Relaxed point defects in SeMg2S (P4/mmm)

Each is one defect in a periodic cell, named by the atoms that it adds and removes. Nearby atoms may have rearranged, and its site needn't be the most stable one. Unless it was free, the lattice is the bulk crystal's, which may come from another functional.

One interstitial S atom (Mg48S25Se24, charge -2), loosely relaxed in r2SCAN:
97
Lattice="7.5641 7.5641 0 -7.5641 7.5641 0 0 0 16.0135" pbc="T T T"
Mg -5.672 5.686 0.038
Mg 1.892 5.676 -0.001
Se -7.554 7.563 0.018
Se -3.793 7.563 0.015
Mg -5.673 9.44 0.037
Mg 1.892 9.45 -0.001
Se -1.834 5.626 2.645
Se 5.611 5.619 2.638
Se -1.834 9.502 2.644
Se 5.611 9.507 2.638
Se 1.89 5.662 2.721
Se 1.891 9.465 2.722
Mg -3.796 3.812 2.789
Mg 0.012 3.751 2.792
Se -5.674 5.687 2.83
Mg -3.72 7.563 2.819
Mg -0.005 7.563 2.816
Mg 3.79 7.563 2.819
Mg 7.494 7.563 2.809
Se -5.674 9.439 2.829
Mg -3.796 11.314 2.789
Mg 0.012 11.375 2.79
S -3.19 7.568 5.183
S 6.957 7.565 5.164
S -0.007 3.812 5.418
S 3.789 3.815 5.416
Mg -1.763 5.663 5.408
Mg 5.543 5.659 5.403
S 0.125 7.562 5.408
S 3.653 7.563 5.409
Mg -1.762 9.468 5.407
Mg 5.547 9.471 5.402
S -0.007 11.312 5.418
S 3.79 11.311 5.417
Mg 1.89 5.711 5.465
Mg 1.89 9.413 5.466
Mg 1.894 2.09 5.622
Mg 1.891 13.024 5.626
S -5.69 7.557 6.717
Mg -3.617 7.566 7.871
Mg 7.374 7.564 7.875
S -1.867 5.662 8.021
S 5.651 5.663 8.019
S 1.891 5.797 8.035
Mg 0.036 7.561 8.01
Mg 3.741 7.561 8.009
S 1.891 9.323 8.035
S -1.867 9.462 8.021
S 5.651 9.463 8.019
Mg -0.011 3.909 8.068
Mg 3.806 3.91 8.07
Mg -0.015 11.214 8.072
Mg 3.808 11.216 8.071
S 1.902 2.486 8.236
S 1.9 12.631 8.239
S -7.556 7.563 10.516
S -3.786 7.561 10.52
Mg -1.871 1.885 10.579
Mg 1.895 1.925 10.554
Mg -1.908 5.672 10.577
Mg 1.893 5.664 10.564
S -0.014 7.562 10.612
S 3.798 7.562 10.612
Mg -1.908 9.452 10.578
Mg 1.893 9.462 10.563
Mg -1.871 13.239 10.58
Mg 1.894 13.202 10.554
S -0.059 3.847 10.68
S 3.846 3.853 10.684
S -0.062 11.275 10.683
S 3.848 11.272 10.686
Mg -0.007 3.795 13.219
Mg 3.789 3.792 13.219
Se -5.674 5.682 13.229
Mg -7.551 7.562 13.168
Mg -3.793 7.562 13.171
Mg 0 7.562 13.2
Mg 3.784 7.562 13.201
Se -5.674 9.443 13.23
Mg -0.007 11.33 13.219
Mg 3.789 11.333 13.22
Se -1.91 5.693 13.287
Se 1.892 5.681 13.265
Se 5.693 5.692 13.289
Se -1.909 9.432 13.288
Se 1.892 9.444 13.265
Se 5.693 9.433 13.289
Se 0.021 3.766 15.966
Se 3.76 3.762 15.962
Mg -1.881 5.668 16
Mg 5.661 5.665 15.998
Se 0.007 7.563 15.988
Se 3.775 7.563 15.987
Mg -1.881 9.458 16
Mg 5.661 9.462 15.998
Se 0.022 11.361 15.965
Se 3.76 11.363 15.962

One interstitial S atom (Mg48S25Se24, charge -1, atomic moments summing to 0.6 μB), relaxed in r2SCAN:
97
Lattice="7.5641 7.5641 0 -7.5641 7.5641 0 0 0 16.0135" pbc="T T T"
Se 0.01 0.016 0.001
Mg 1.892 1.911 0.006
Se -3.792 7.579 0
Se -1.936 1.962 2.66
Se -1.88 5.693 2.7
Se 1.893 5.703 2.728
Se 5.66 5.691 2.698
Se -1.843 9.525 2.661
Se 1.891 9.499 2.746
Mg -0.05 0.066 2.758
Se 1.89 1.924 2.786
Mg -3.78 3.821 2.761
Mg 0.009 3.806 2.825
Mg 3.774 3.803 2.825
Se -5.67 5.715 2.757
Mg -3.731 7.634 2.76
Mg 0.002 7.593 2.803
Mg 3.781 7.595 2.802
Mg 0 11.387 2.76
S -3.492 7.727 5.24
S 7.273 7.727 5.237
Mg 1.889 13.001 5.333
Mg -1.942 1.973 5.381
S -3.784 3.79 5.425
S -0.048 3.866 5.405
S 3.832 3.87 5.403
Mg -1.856 5.736 5.418
Mg 1.891 5.673 5.436
Mg 5.635 5.74 5.417
S 0.041 7.586 5.403
S 3.74 7.589 5.403
Mg -1.843 9.539 5.383
S -0.001 11.354 5.425
Mg 1.888 9.416 5.482
Mg -5.674 9.156 5.556
S -5.675 6.858 7.215
S -1.902 1.905 8.006
S 1.89 2.236 8.01
Mg 0.03 3.873 7.98
Mg 3.749 3.872 7.979
S -1.891 5.685 8.005
S 1.889 5.724 8.005
S 5.673 5.683 8.005
Mg 0.044 7.544 8.003
Mg 3.737 7.539 8.003
Mg -3.565 7.656 7.966
Mg 7.345 7.652 7.968
S 1.894 9.27 8.017
S -1.877 9.474 8.008
Mg -3.648 3.666 8.051
Mg -0.13 11.235 8.052
S 1.895 12.385 8.497
Mg 1.893 1.924 10.491
S -7.557 7.565 10.546
S -3.789 7.564 10.546
Mg 1.891 9.503 10.541
Mg -1.871 1.88 10.599
S -0.004 3.805 10.599
S 3.784 3.806 10.598
Mg -1.889 5.647 10.571
Mg 1.89 5.681 10.558
S -0.022 7.544 10.595
S 3.803 7.544 10.595
Mg -1.911 9.445 10.598
Mg -1.896 13.212 10.571
S -3.658 3.682 10.712
Mg -5.674 5.718 10.679
S -0.124 11.248 10.711
Mg 0.004 0.004 13.194
Mg -3.756 3.757 13.227
Mg 0.004 3.79 13.195
Mg 3.778 3.789 13.195
Mg -3.786 7.568 13.195
Mg 0.002 7.567 13.193
Mg 3.78 7.567 13.194
Se -5.673 9.451 13.222
Mg -0.026 11.32 13.227
Se -1.861 1.869 13.298
Se -5.674 5.678 13.266
Se -1.892 5.686 13.273
Se 1.892 5.678 13.257
Se 5.675 5.686 13.273
Se -1.921 9.432 13.297
Se 1.891 9.447 13.259
Mg -1.895 1.915 15.997
Se -3.797 3.812 15.975
Se 0.011 3.794 15.99
Se 3.772 3.795 15.989
Mg -5.673 5.698 16.008
Mg -1.878 5.689 16.005
Mg 1.891 5.689 16.006
Mg 5.662 5.688 16.004
Se 0.006 7.583 16.001
Se 3.777 7.581 16.001
Mg -1.889 9.478 15.998
Mg 1.892 9.465 16.007
Se 0.015 11.374 15.977

One interstitial Se atom (Mg48S24Se25, charge -2), loosely relaxed in r2SCAN:
97
Lattice="7.5641 7.5641 0 -7.5641 7.5641 0 0 0 16.0135" pbc="T T T"
Mg -5.672 5.683 0.033
Se -7.553 7.562 0.016
Se -3.794 7.563 0.014
Mg -5.672 9.442 0.033
Se -1.833 5.624 2.632
Se 5.609 5.615 2.625
Se -1.833 9.502 2.632
Se 5.609 9.509 2.625
Se 1.89 5.663 2.72
Se 1.891 9.462 2.72
Mg -3.793 3.809 2.772
Mg 0.008 3.753 2.773
Se -5.674 5.679 2.819
Mg -3.72 7.563 2.815
Mg -0.009 7.563 2.815
Mg 3.795 7.563 2.818
Mg 7.495 7.562 2.8
Se -5.674 9.445 2.82
Mg -3.794 11.316 2.772
Mg 0.008 11.372 2.774
S 6.92 7.563 5.136
S -3.15 7.562 5.162
S -0.01 3.82 5.415
S 3.793 3.823 5.414
Mg -1.754 5.656 5.4
Mg 5.539 5.654 5.396
S 0.129 7.562 5.41
S 3.65 7.563 5.411
Mg -1.756 9.47 5.399
Mg 5.542 9.473 5.396
S -0.011 11.303 5.415
S 3.794 11.3 5.415
Mg 1.891 5.726 5.464
Mg 1.89 9.4 5.465
Mg 1.891 2.178 5.589
Mg 1.893 12.944 5.589
Se -5.691 7.561 6.704
Mg -3.546 7.566 7.913
Mg 7.31 7.564 7.933
S -1.861 5.659 8.025
S 5.646 5.66 8.023
S 1.89 5.801 8.036
Mg 0.046 7.562 8.014
Mg 3.73 7.561 8.012
S 1.891 9.321 8.036
S -1.86 9.467 8.024
S 5.645 9.465 8.024
Mg -0.016 3.916 8.079
Mg 3.809 3.917 8.078
Mg -0.016 11.21 8.079
Mg 3.81 11.211 8.078
S 1.901 2.522 8.252
S 1.899 12.603 8.252
S -7.561 7.562 10.531
S -3.781 7.563 10.533
Mg -1.875 1.89 10.592
Mg 1.895 1.926 10.557
Mg -1.905 5.67 10.588
Mg 1.893 5.662 10.566
S -0.014 7.562 10.614
S 3.799 7.563 10.614
Mg -1.905 9.455 10.589
Mg 1.893 9.465 10.565
Mg -1.876 13.235 10.591
Mg 1.895 13.203 10.555
S -0.064 3.851 10.691
S 3.849 3.854 10.694
S -0.065 11.274 10.692
S 3.851 11.27 10.694
Mg -0.007 3.795 13.223
Mg 3.789 3.792 13.224
Se -5.674 5.682 13.229
Mg -7.555 7.562 13.178
Mg -3.791 7.562 13.179
Mg 0.002 7.562 13.203
Mg 3.782 7.562 13.204
Se -5.675 9.442 13.23
Mg -0.007 11.33 13.223
Mg 3.789 11.333 13.224
Se -1.908 5.693 13.291
Se 1.892 5.68 13.264
Se 5.692 5.691 13.294
Se -1.908 9.432 13.292
Se 1.892 9.445 13.264
Se 5.691 9.433 13.294
Se 0.022 3.766 15.962
Se 3.759 3.762 15.958
Mg -1.88 5.668 15.997
Mg 1.892 5.678 16.012
Mg 5.659 5.663 15.995
Se 0.008 7.562 15.988
Se 3.774 7.563 15.987
Mg 1.892 9.447 16.012
Mg -1.88 9.458 15.997
Mg 5.659 9.462 15.995
Se 0.022 11.359 15.961
Se 3.759 11.362 15.957

One interstitial Se atom (Mg48S24Se25, charge -1, atomic moments summing to 0.7 μB), loosely relaxed in r2SCAN:
97
Lattice="7.5641 7.5641 0 -7.5641 7.5641 0 0 0 16.0135" pbc="T T T"
Mg -5.673 5.683 0.006
Se -7.554 7.563 0.003
Se -3.792 7.563 0.001
Mg -5.673 9.445 0.005
Se -1.85 5.641 2.667
Se 5.63 5.639 2.665
Se 1.891 5.67 2.727
Se -1.846 9.493 2.663
Se 1.891 9.461 2.73
Se 5.626 9.495 2.661
Mg -3.795 3.805 2.782
Mg 0.013 3.761 2.787
Se -5.672 5.693 2.807
Mg -3.721 7.568 2.782
Mg 0.001 7.565 2.793
Mg 3.782 7.565 2.793
Mg 7.502 7.569 2.778
Se -5.672 9.438 2.807
Mg -3.795 11.325 2.787
Mg 0.012 11.369 2.782
S -3.404 7.583 5.227
S 7.187 7.583 5.219
S -0.015 3.805 5.4
S 3.798 3.805 5.4
Mg -1.826 5.684 5.376
Mg 1.892 5.684 5.445
Mg 5.609 5.684 5.374
S 0.074 7.564 5.405
S 3.709 7.565 5.405
Mg 1.892 9.438 5.447
Mg -1.82 9.461 5.373
Mg 5.604 9.46 5.371
S -0.012 11.33 5.403
S 3.794 11.329 5.403
Mg 1.89 1.94 5.549
Mg 1.889 13.145 5.531
Se -5.677 7.491 7.318
Mg -0.035 3.918 8.017
Mg 3.819 3.917 8.017
S -1.852 5.64 8.005
S 5.635 5.64 8.005
S 1.891 5.791 8.015
Mg -3.353 7.566 8.031
Mg 0.081 7.563 7.998
Mg 3.7 7.563 7.998
Mg 7.131 7.566 8.039
S 1.891 9.333 8.015
S -1.854 9.484 8.007
S 5.637 9.486 8.006
Mg -0.055 11.203 8.024
Mg 3.838 11.205 8.024
S 1.893 2.522 8.152
S 1.892 12.556 8.196
Mg 1.892 1.908 10.522
Mg 1.892 13.217 10.545
Mg -1.893 1.907 10.603
S -0.047 3.827 10.649
S 3.828 3.829 10.65
Mg -1.889 5.652 10.599
Mg 1.891 5.661 10.558
S -3.766 7.562 10.564
S -0.015 7.562 10.592
S 3.796 7.562 10.592
S 7.547 7.562 10.564
Mg -1.89 9.472 10.602
Mg 1.891 9.465 10.559
Mg -1.895 13.216 10.6
S -3.728 3.728 10.659
S -0.054 11.293 10.657
Mg 0 -0.001 13.194
Mg 0.001 3.787 13.211
Mg 3.78 3.786 13.212
Se -5.674 5.682 13.223
Mg -3.782 7.563 13.194
Mg 0.001 7.563 13.2
Mg 3.782 7.563 13.2
Se -5.674 9.443 13.216
Mg -0.001 11.336 13.215
Mg 3.783 11.338 13.216
Se -1.898 5.682 13.284
Se 1.891 5.681 13.253
Se 5.681 5.681 13.285
Se -1.9 9.443 13.286
Se 1.891 9.444 13.254
Se 5.682 9.443 13.288
Se -3.8 3.798 15.977
Se 0.017 3.768 15.98
Se 3.765 3.766 15.978
Mg -1.88 5.668 16
Mg 1.892 5.674 16.005
Mg 5.661 5.665 15.999
Se 0.008 7.564 15.993
Se 3.775 7.564 15.993
Mg -1.88 9.46 15.999
Mg 1.892 9.453 16.005
Mg 5.662 9.462 15.999
Se 0.018 11.36 15.979

One interstitial Mg atom (Mg49S24Se24, charge +2), loosely relaxed in r2SCAN:
97
Lattice="7.5641 7.5641 0 -7.5641 7.5641 0 0 0 16.0135" pbc="T T T"
Se 0.001 3.78 0.001
Se -7.552 7.563 0.008
Se -3.794 7.563 0.004
Se -0.001 7.562 0.008
Se 3.783 7.563 0.008
Se -3.782 11.344 0
Se 0.001 11.346 0.002
Se 3.781 11.345 0.001
Mg -3.752 3.756 2.729
Mg -0.03 3.807 2.73
Mg -3.785 7.563 2.75
Mg -0.031 11.318 2.73
Mg -3.752 11.37 2.729
Se -1.873 1.879 2.762
Se 1.892 1.892 2.799
Se -1.91 5.685 2.763
Se 1.891 5.665 2.776
Mg -7.562 7.563 2.753
Mg 0.002 7.563 2.779
Mg 3.781 7.563 2.78
Se -1.911 9.441 2.763
Se 1.891 9.461 2.776
Se -1.873 13.247 2.762
Se 1.891 13.234 2.8
Mg 1.894 2.468 5.291
Mg 1.893 12.652 5.292
S -0.058 3.853 5.431
S 3.846 3.853 5.431
Mg -1.866 5.667 5.445
Mg 5.651 5.668 5.445
Mg -1.864 9.458 5.445
Mg 5.653 9.457 5.444
S -0.06 11.273 5.43
S 3.849 11.27 5.431
Mg 1.894 5.785 5.452
S -3.653 7.565 5.509
S -0.002 7.561 5.452
S 3.787 7.564 5.453
S 7.439 7.562 5.509
Mg 1.892 9.338 5.452
Mg -5.673 7.561 6.676
S 1.888 1.981 7.922
S 1.885 13.142 7.921
Mg -0.005 3.804 8.029
Mg 3.787 3.8 8.029
S -1.826 5.62 8.027
S 5.609 5.615 8.027
S 1.893 5.664 8.003
Mg 0.1 7.562 8.026
Mg 3.689 7.561 8.026
S -1.827 9.505 8.028
S 1.896 9.46 8.003
S 5.607 9.512 8.026
Mg -0.005 11.32 8.029
Mg 3.786 11.328 8.029
Mg -3.261 7.563 8.179
Mg 7.038 7.564 8.181
Mg -1.931 1.929 10.605
S -3.796 3.803 10.578
S 0.011 3.757 10.579
Mg -1.854 5.63 10.606
Mg 5.632 5.633 10.605
Mg -5.674 5.682 10.573
Mg 1.89 5.672 10.572
S -7.556 7.561 10.561
S -3.794 7.563 10.557
S -0.008 7.562 10.572
S 3.785 7.564 10.573
Mg -5.676 9.443 10.573
Mg -1.852 9.495 10.606
Mg 1.888 9.453 10.573
S -3.796 11.32 10.578
S 0.011 11.371 10.579
Mg 0.004 3.776 13.212
Mg 3.776 3.777 13.211
Se -5.674 5.683 13.249
Mg -3.773 7.562 13.226
Mg 0.003 7.563 13.212
Mg 3.777 7.562 13.212
Mg 7.554 7.563 13.228
Se -5.673 9.442 13.25
Mg 0.005 11.348 13.212
Mg 3.777 11.348 13.211
Se -1.89 5.671 13.259
Se 1.89 5.669 13.25
Se 5.672 5.672 13.258
Se -1.891 9.454 13.259
Se 1.89 9.456 13.251
Se 5.671 9.453 13.258
Mg 1.891 1.899 15.979
Mg -1.891 5.676 16.005
Mg 1.891 5.676 16.004
Mg 5.673 5.677 16.005
Mg -1.89 9.449 16.006
Mg 1.89 9.449 16.004
Mg 5.674 9.449 16.005
Mg 1.891 13.226 15.979

One interstitial Mg atom (Mg49S24Se24, charge +1, atomic moments summing to 0.3 μB), relaxed in r2SCAN:
97
Lattice="7.5641 7.5641 0 -7.5641 7.5641 0 0 0 16.0135" pbc="T T T"
Mg 5.667 5.669 0.002
Se -7.549 7.562 0.009
Mg 5.668 9.456 0.002
Se -1.883 1.894 2.715
Se 1.912 1.912 2.73
Mg -3.753 3.754 2.734
Mg -7.545 7.562 2.74
Mg -3.807 7.562 2.736
Mg -3.754 11.372 2.734
Se -1.884 13.231 2.715
Se 1.913 13.213 2.73
Mg -0.019 3.8 2.757
Se -1.912 5.697 2.767
Se 1.888 5.675 2.753
Mg -0.001 7.563 2.78
Mg 3.788 7.563 2.777
Se -1.913 9.429 2.767
Se 1.889 9.451 2.753
Mg -0.02 11.326 2.757
Mg 1.976 2.291 5.305
S 7.495 7.563 5.251
Mg 1.975 12.835 5.306
Mg -1.85 1.854 5.421
S -3.696 3.701 5.381
S 0.003 3.82 5.405
Mg -1.883 5.651 5.445
Mg 1.89 5.745 5.442
S -0.042 7.562 5.425
S 3.778 7.562 5.427
Mg 1.89 9.38 5.442
Mg -1.881 9.475 5.445
S 0.005 11.305 5.405
S -3.694 11.424 5.381
Mg -1.849 13.272 5.421
S -3.877 7.564 5.576
Mg -6.003 7.563 6.993
S -1.974 1.979 8.018
S 2.001 2.116 7.959
Mg 0.041 3.795 8.007
Mg 3.809 3.822 8.012
S -1.797 5.633 8.013
S 1.893 5.692 8.003
Mg 0.085 7.562 8.013
Mg 3.659 7.563 7.995
S 1.893 9.433 8.003
S -1.798 9.493 8.012
Mg 0.039 11.33 8.007
Mg 3.809 11.303 8.011
S 2 13.008 7.959
S -1.975 13.146 8.018
Mg -3.306 7.563 8.104
Mg 6.876 7.562 8.431
Mg 1.891 1.89 10.545
S -3.792 7.562 10.54
Mg 1.89 13.235 10.546
Mg -1.938 1.969 10.64
S -3.783 3.789 10.611
S 0.006 3.77 10.59
Mg -1.866 5.64 10.587
Mg 1.891 5.674 10.57
S -0.006 7.562 10.584
S 3.806 7.562 10.575
Mg 1.889 9.45 10.569
Mg -1.866 9.482 10.587
S -3.782 11.336 10.613
S 0.006 11.355 10.589
Mg -1.937 13.156 10.64
S -7.561 7.562 10.727
Mg 0.007 3.783 13.207
Mg 3.773 3.776 13.219
Mg -3.778 7.562 13.208
Mg 0.003 7.563 13.207
Mg 3.778 7.562 13.212
Mg 0.007 11.342 13.207
Mg 3.774 11.349 13.218
Se -1.898 1.897 13.29
Se -5.668 5.676 13.252
Se -1.89 5.677 13.257
Se 1.888 5.675 13.256
Mg 7.552 7.562 13.283
Se -5.668 9.449 13.252
Se -1.89 9.448 13.257
Se 1.889 9.45 13.256
Se -1.899 13.227 13.29
Mg 1.896 1.907 15.976
Se -0.001 3.791 16.008
Se 3.781 3.78 15.999
Mg -1.895 5.679 16.005
Mg 1.888 5.679 16.006
Se -3.788 7.563 15.999
Se -0.005 7.563 16.012
Se 3.777 7.563 16.009
Mg -1.895 9.447 16.005
Mg 1.888 9.446 16.007
Se -0.001 11.335 16.008
Se 3.781 11.345 15.999
Mg 1.896 13.218 15.975

S in place of one Mg atom (Mg47S25Se24, charge -2), relaxed in r2SCAN:
96
Lattice="7.5641 7.5641 0 -7.5641 7.5641 0 0 0 16.0135" pbc="T T T"
Se 0 0.01 0.028
Mg -1.908 1.939 0.023
Mg 1.91 1.939 0.024
Se -3.81 3.822 -0.001
Se 0.001 3.823 0.004
Se 3.812 3.823 0
Se -1.888 1.888 2.714
Se -1.889 5.675 2.729
Se 1.89 5.677 2.729
Se -1.891 9.438 2.709
Se 1.892 9.437 2.709
Se -5.675 9.451 2.715
Se -1.89 13.216 2.729
Se 1.892 13.217 2.73
Mg 0.001 3.777 2.814
Mg -3.796 7.553 2.793
Mg 0 7.555 2.794
Mg 3.798 7.553 2.795
Mg -3.785 11.336 2.79
Mg 0.001 11.33 2.775
Mg 3.787 11.335 2.791
Mg 0 15.118 2.857
S -3.823 11.284 5.313
S 3.825 11.285 5.314
S 0.003 15.116 5.33
S -0.002 3.768 5.402
Mg -1.906 5.642 5.449
Mg 1.905 5.639 5.448
S -3.784 7.536 5.38
S 0.002 7.541 5.367
S 3.783 7.536 5.384
Mg -1.914 9.434 5.438
Mg 1.914 9.436 5.437
S -0.001 11.288 5.359
Mg -1.834 13.255 5.449
Mg -5.725 9.396 5.498
Mg 5.726 9.394 5.493
Mg 1.839 13.251 5.451
Mg -3.828 11.265 7.904
Mg 0.001 11.334 7.937
Mg 3.826 11.266 7.905
S -2.094 12.974 7.876
S 2.09 12.973 7.881
S -1.97 1.975 8.005
S 1.972 1.974 8.012
Mg 0.002 3.715 8.006
S -1.87 5.678 7.975
S 1.873 5.681 7.975
Mg -3.892 7.514 7.962
Mg 0.001 7.527 7.953
Mg 3.892 7.514 7.964
S -1.877 9.366 7.963
S 1.879 9.365 7.963
S 0.007 14.428 9.693
Mg -1.932 13.112 10.398
Mg 1.944 13.111 10.405
Mg -2.014 2.045 10.503
Mg 2.013 2.047 10.509
Mg -1.876 5.732 10.514
Mg 1.877 5.73 10.514
Mg -1.877 9.42 10.493
Mg 1.879 9.417 10.494
S 0.001 11.178 10.53
S -3.789 3.791 10.616
S 3.792 3.797 10.615
S -0.001 3.978 10.586
S -3.803 7.574 10.555
S 0 7.577 10.575
S 3.806 7.569 10.556
S -0.002 0.775 11.069
Mg 0.001 11.356 13.113
Mg -3.812 3.844 13.217
Mg 0.001 3.83 13.17
Mg 3.815 3.842 13.216
Se -5.713 5.724 13.182
Se 5.713 5.723 13.177
Mg -3.814 7.604 13.158
Mg 0.002 7.59 13.181
Mg 3.816 7.605 13.157
Se -1.891 9.47 13.244
Se 1.894 9.472 13.244
Se -1.906 5.726 13.259
Se 1.911 5.724 13.258
Mg 0.001 0.077 13.42
Se -1.946 2 13.376
Se 1.949 2 13.379
Mg -5.681 5.687 15.991
Mg -1.893 5.696 16.001
Mg 1.895 5.696 16.001
Mg 5.682 5.687 15.989
Se -3.79 7.573 15.991
Se 0.001 7.583 15.988
Se 3.793 7.573 15.993
Mg -1.895 9.462 15.979
Mg 1.896 9.462 15.979
Se 0.001 11.358 15.962

S in place of one Mg atom (Mg47S25Se24, charge -4), relaxed in r2SCAN:
96
Lattice="7.5641 7.5641 0 -7.5641 7.5641 0 0 0 16.0135" pbc="T T T"
Mg -1.881 1.89 0.002
Mg 1.881 5.634 0.029
Mg -5.685 5.714 0.029
Mg -1.929 5.693 0.017
Mg 5.638 5.655 0.021
Mg 1.861 9.458 0.016
Mg -1.974 9.456 0.087
Se 1.651 1.888 2.123
Se -1.853 5.631 2.686
Se 1.935 5.633 2.743
Se -5.631 5.708 2.746
Se 5.724 5.731 2.686
Se 1.845 9.454 2.722
Se 5.608 9.457 2.705
Se -1.972 9.457 2.806
Mg 0.005 0.043 2.907
Mg -0.005 3.744 2.878
Mg -3.778 3.812 2.879
Mg -0.064 7.549 2.906
Mg 3.787 7.531 2.872
Mg -0.07 11.361 2.912
Mg 3.36 3.446 3.418
Mg -4.163 7.857 3.401
S -4.926 9.421 5.019
S -0.006 3.786 5.442
S 3.787 7.696 5.444
S 3.787 11.199 5.446
Mg -1.811 1.891 5.465
Mg -1.648 5.491 5.484
Mg -5.609 5.648 5.497
Mg 1.955 5.704 5.497
S 0.135 7.516 5.451
S 7.536 7.55 5.458
Mg -2.596 9.439 5.518
Mg 1.899 9.453 5.474
S 0.139 11.397 5.452
Mg -1.676 13.41 5.476
S 4.103 4.366 5.617
S -3.44 6.951 5.628
Mg 0.052 0.061 7.986
Mg 0.061 3.727 7.982
Mg -3.737 3.802 7.985
Mg 3.702 3.766 7.979
Mg -0.019 7.545 7.973
Mg -3.901 7.625 7.96
Mg 3.822 7.557 7.987
S -1.917 9.454 7.963
S 1.882 9.458 8.04
S 5.675 9.451 8.042
Mg -0.022 11.366 7.971
S -1.762 5.563 8.111
S 1.912 5.705 8.061
S 1.905 13.215 8.059
S -1.789 13.327 8.111
S 1.867 1.902 8.168
Mg -1.885 1.894 10.548
Mg -1.873 5.662 10.549
Mg -1.907 9.458 10.516
Mg 1.884 9.457 10.54
Mg 1.892 13.226 10.549
Mg 1.879 1.899 10.55
S 0.005 3.786 10.625
S 3.806 3.806 10.573
Mg 1.885 5.691 10.551
Mg 5.692 5.693 10.552
S -3.758 7.546 10.563
S -7.56 7.562 10.618
S -0.003 7.591 10.57
S 3.771 7.588 10.586
S -0.003 11.325 10.569
S 3.772 11.327 10.582
Se 1.885 1.891 13.133
Mg -0.03 3.808 13.167
Mg 3.792 3.799 13.177
Se -1.908 5.681 13.186
Se 1.874 5.704 13.207
Se 5.657 5.671 13.186
Mg 7.536 7.542 13.166
Mg -3.774 7.55 13.174
Mg -0.022 7.575 13.201
Mg 3.77 7.566 13.199
Se -1.885 9.456 13.2
Se 1.877 9.458 13.237
Se 5.641 9.458 13.216
Mg -0.022 11.342 13.201
Mg 3.771 11.349 13.199
Se 1.876 13.21 13.204
Mg 1.87 1.89 15.705
Se -0.071 3.838 15.817
Se 3.779 3.803 15.825
Se -3.785 7.544 15.826
Se 7.495 7.512 15.812
Se -0.018 7.576 15.992
Se 3.747 7.572 15.969
Se -0.018 11.337 15.991
Se 3.747 11.34 15.969

S in place of one Mg atom (Mg47S25Se24, charge +1, atomic moments summing to 0.7 μB), loosely relaxed in r2SCAN:
96
Lattice="7.5641 7.5641 0 -7.5641 7.5641 0 0 0 16.0135" pbc="T T T"
S 1.846 1.887 0.001
Se -1.888 1.89 2.748
Se -1.894 5.671 2.706
Se 1.887 5.672 2.747
Se 5.67 5.676 2.706
Se -1.898 9.454 2.748
Se 1.887 9.455 2.732
Se 1.886 13.236 2.747
Mg -0.002 7.567 2.827
Mg 3.776 7.569 2.827
Mg -0.002 11.342 2.827
Mg 3.777 11.341 2.827
Mg 0.01 0.01 2.864
Se 1.89 1.891 2.907
Mg 0.01 3.771 2.863
Mg 3.766 3.771 2.852
Mg -3.798 7.574 2.853
S -0.018 3.796 5.439
S 3.789 3.797 5.436
S -3.773 7.549 5.436
S 7.544 7.549 5.439
S -0.007 7.564 5.422
S 3.778 7.565 5.421
S -0.004 11.346 5.422
S 3.776 11.344 5.421
Mg 1.886 1.89 5.518
Mg -1.897 5.671 5.465
Mg 1.885 5.681 5.462
Mg 5.667 5.672 5.465
Mg -1.892 9.456 5.461
Mg 1.885 9.453 5.456
Mg 5.661 9.456 5.462
Mg 1.887 13.231 5.462
S 1.886 1.891 7.997
Mg -0.022 3.797 7.998
Mg 3.789 3.795 7.999
S -1.897 5.674 8.001
S 1.885 5.674 8.001
S 5.666 5.673 8.002
Mg -3.776 7.547 7.999
Mg 7.546 7.549 7.998
Mg -0.005 7.564 7.999
Mg 3.773 7.564 7.998
S -1.897 9.453 8.001
S 1.885 9.456 8.001
S 5.665 9.453 8.001
Mg -0.009 11.344 7.999
Mg 3.776 11.345 7.998
S 1.885 13.232 8.001
Mg 1.885 1.889 10.478
Mg -1.899 5.672 10.538
Mg 1.883 5.681 10.541
Mg 5.664 5.669 10.538
Mg -1.894 9.456 10.542
Mg 1.882 9.452 10.546
Mg 5.66 9.457 10.541
Mg 1.884 13.231 10.541
S -0.02 3.797 10.557
S 3.788 3.798 10.562
S -3.773 7.548 10.562
S 7.541 7.547 10.557
S -0.01 7.564 10.578
S 3.775 7.564 10.577
S -0.006 11.345 10.578
S 3.772 11.345 10.578
Mg 0.005 0.008 13.133
Se 1.879 1.892 13.098
Mg 0.004 3.773 13.135
Mg 3.763 3.771 13.147
Mg -3.803 7.574 13.146
Mg -0.005 7.567 13.175
Mg 3.773 7.568 13.174
Mg -0.007 11.342 13.175
Mg 3.774 11.341 13.174
Se -1.897 5.671 13.297
Se 1.885 5.672 13.257
Se 5.668 5.675 13.297
Se -1.904 9.454 13.257
Se 1.883 9.455 13.272
Se 5.671 9.454 13.256
Se 1.884 13.236 13.257
Se 0.1 0.102 16.005
Se 0.098 3.679 16.006
Se 3.676 3.694 16.006
Se -3.761 3.802 16.008
Mg 5.636 5.645 16.008
Mg -1.923 5.696 16.008
Mg 1.888 5.691 16.009
Se -0.033 7.539 16.008
Se 3.803 7.543 16.008
Se -3.889 7.652 16.006
Mg -1.891 9.457 16.009
Mg 1.883 9.453 16.009
Mg 5.647 9.455 16.008
Se -0.031 11.371 16.008
Mg 1.89 13.217 16.009
